Relaxed surfaces of Ho2Pt (Pnma)

Miller indices refer to the conventional cell with roughly a = 7.0 Å, b = 4.7 Å, c = 8.7 Å. A slab's termination, or an adsorbate's site, needn't be the most stable one. Unless it was free, the lattice is the bulk crystal's, which may come from another functional.

A (001) slab (16 Ho and 8 Pt atoms), relaxed in r2SCAN:
24
Lattice="4.7412 0 0 0 7.059 0 0 0 31.291" pbc="T T F"
Ho 3.556 0.252 7.681
Ho 1.185 4.472 8.295
Pt 1.185 1.732 8.562
Pt 3.556 5.417 9.723
Ho 3.556 2.602 9.949
Ho 1.185 7.02 10.549
Ho 1.185 3.532 12.048
Pt 3.556 1.789 12.714
Ho 3.556 5.973 12.723
Ho 1.185 0.949 14.179
Pt 1.185 5.191 14.267
Ho 3.556 3.427 14.942
Ho 3.556 6.956 16.349
Pt 1.185 1.662 17.024
Ho 1.185 4.479 17.112
Ho 3.556 2.443 18.568
Pt 3.556 5.319 18.577
Ho 1.185 0.002 19.243
Ho 1.185 3.49 20.742
Ho 3.556 6.131 21.342
Pt 3.556 1.888 21.568
Pt 1.185 5.261 22.729
Ho 1.185 0.943 22.996
Ho 3.556 3.782 23.61

A (010) slab (24 Ho and 12 Pt atoms), relaxed in r2SCAN:
36
Lattice="7.059 0 0 0 8.6935 0 0 0 27.193" pbc="T T F"
Ho 2.7 0.795 7.429
Ho 6.23 3.551 7.429
Ho 3.265 5.796 7.825
Ho 6.795 7.244 7.825
Pt 5.335 0.999 8.139
Pt 1.805 3.348 8.139
Pt 5.368 5.266 9.568
Pt 1.838 7.775 9.568
Ho 0.29 1.47 9.949
Ho 3.82 2.877 9.949
Ho 1.003 5.046 10.129
Ho 4.533 7.994 10.129
Ho 2.545 0.718 12.387
Ho 6.075 3.629 12.387
Pt 5.365 0.836 12.535
Pt 1.835 3.511 12.535
Ho 3.442 5.795 12.484
Ho 6.971 7.245 12.484
Ho 0.088 1.448 14.709
Ho 3.617 2.899 14.709
Pt 5.224 5.183 14.658
Pt 1.694 7.857 14.658
Ho 0.984 5.064 14.806
Ho 4.514 7.976 14.806
Ho 2.526 0.699 17.064
Ho 6.056 3.648 17.064
Ho 3.239 5.817 17.244
Ho 6.769 7.223 17.244
Pt 5.221 0.919 17.625
Pt 1.691 3.428 17.625
Pt 5.254 5.346 19.054
Pt 1.724 7.695 19.054
Ho 0.264 1.449 19.368
Ho 3.794 2.898 19.368
Ho 0.829 5.142 19.764
Ho 4.359 7.898 19.764

A (011) slab (24 Ho and 12 Pt atoms), relaxed in r2SCAN:
36
Lattice="7.059 0 0 0 9.9024 0 0 0 27.1397" pbc="T T F"
Ho 6.43 1.573 7.947
Ho 4.158 6.524 7.947
Ho 2.205 3.587 8.626
Ho 1.324 8.538 8.626
Pt 5.012 3.689 9.113
Pt 5.576 8.64 9.113
Pt 1.374 1.109 9.952
Pt 2.155 6.06 9.952
Ho 4.156 1.075 10.1
Ho 6.433 6.027 10.1
Ho 6.933 2.956 11.257
Ho 3.656 7.908 11.257
Ho 3.677 4.241 11.689
Ho 6.911 9.192 11.689
Pt 5.204 1.261 12.842
Pt 5.385 6.212 12.842
Ho 2.383 1.184 12.86
Ho 1.146 6.135 12.86
Pt 1.674 3.69 14.298
Ho 5.913 3.768 14.279
Pt 1.855 8.641 14.298
Ho 4.676 8.719 14.279
Ho 0.148 0.71 15.451
Ho 3.382 5.661 15.451
Ho 3.403 1.995 15.883
Ho 0.126 6.946 15.883
Ho 0.626 3.876 17.04
Ho 2.903 8.827 17.04
Pt 4.904 3.842 17.187
Pt 5.685 8.794 17.187
Pt 1.483 1.263 18.027
Pt 2.047 6.214 18.027
Ho 5.735 1.364 18.514
Ho 4.854 6.315 18.514
Ho 2.901 3.379 19.192
Ho 0.629 8.33 19.192

A (112) slab (32 Ho and 16 Pt atoms), relaxed in r2SCAN with the first 22 atoms held:
48
Lattice="8.5035 0 0 -3.2164 11.7278 0 0 0 25.9937" pbc="T T F"
Ho 5.392 2.888 10.866
Pt 3.396 0.754 10.979
Ho -0.898 5.423 11.315
Ho -2.605 11.332 11.266
Ho 2.462 6.377 11.371
Ho 5.468 7.992 11.705
Ho 2.032 3.038 11.81
Ho 0.325 8.946 11.761
Pt 7.751 1.887 12.097
Ho 2.538 11.482 12.21
Pt 4.821 5.251 12.489
Pt 0.466 6.476 13.505
Ho 2.749 0.246 13.784
Pt -2.464 9.841 13.896
Ho 4.962 2.781 14.233
Ho 3.255 8.69 14.183
Ho -0.181 3.736 14.289
Ho 2.825 5.35 14.622
Ho 7.892 0.396 14.728
Ho 6.185 6.305 14.678
Pt 1.891 10.973 15.015
Ho -0.105 8.84 15.127
Ho -0.623 5.509 7.843
Pt 5.972 3.361 8.301
Pt 0.654 0.017 8.434
Ho 3.157 2.299 8.353
Ho 5.293 8.989 8.405
Ho 1.785 7.826 8.464
Ho 3.087 11.627 8.841
Ho 4.537 5.593 8.967
Ho -0.178 10.535 8.955
Pt 1.759 4.637 9.242
Ho -0.121 2.496 9.359
Pt -0.982 7.781 9.546
Pt 3.148 9.131 10.424
Pt 2.139 2.597 15.57
Pt 6.269 3.947 16.448
Ho 5.408 9.231 16.635
Pt 3.528 7.091 16.752
Ho 5.465 1.192 17.038
Ho 0.75 6.135 17.027
Ho 2.2 0.101 17.153
Ho 3.502 3.901 17.53
Ho -0.006 2.739 17.589
Ho 2.13 9.428 17.641
Pt 4.633 11.711 17.56
Pt -0.685 8.367 17.692
Ho 5.91 6.219 18.151
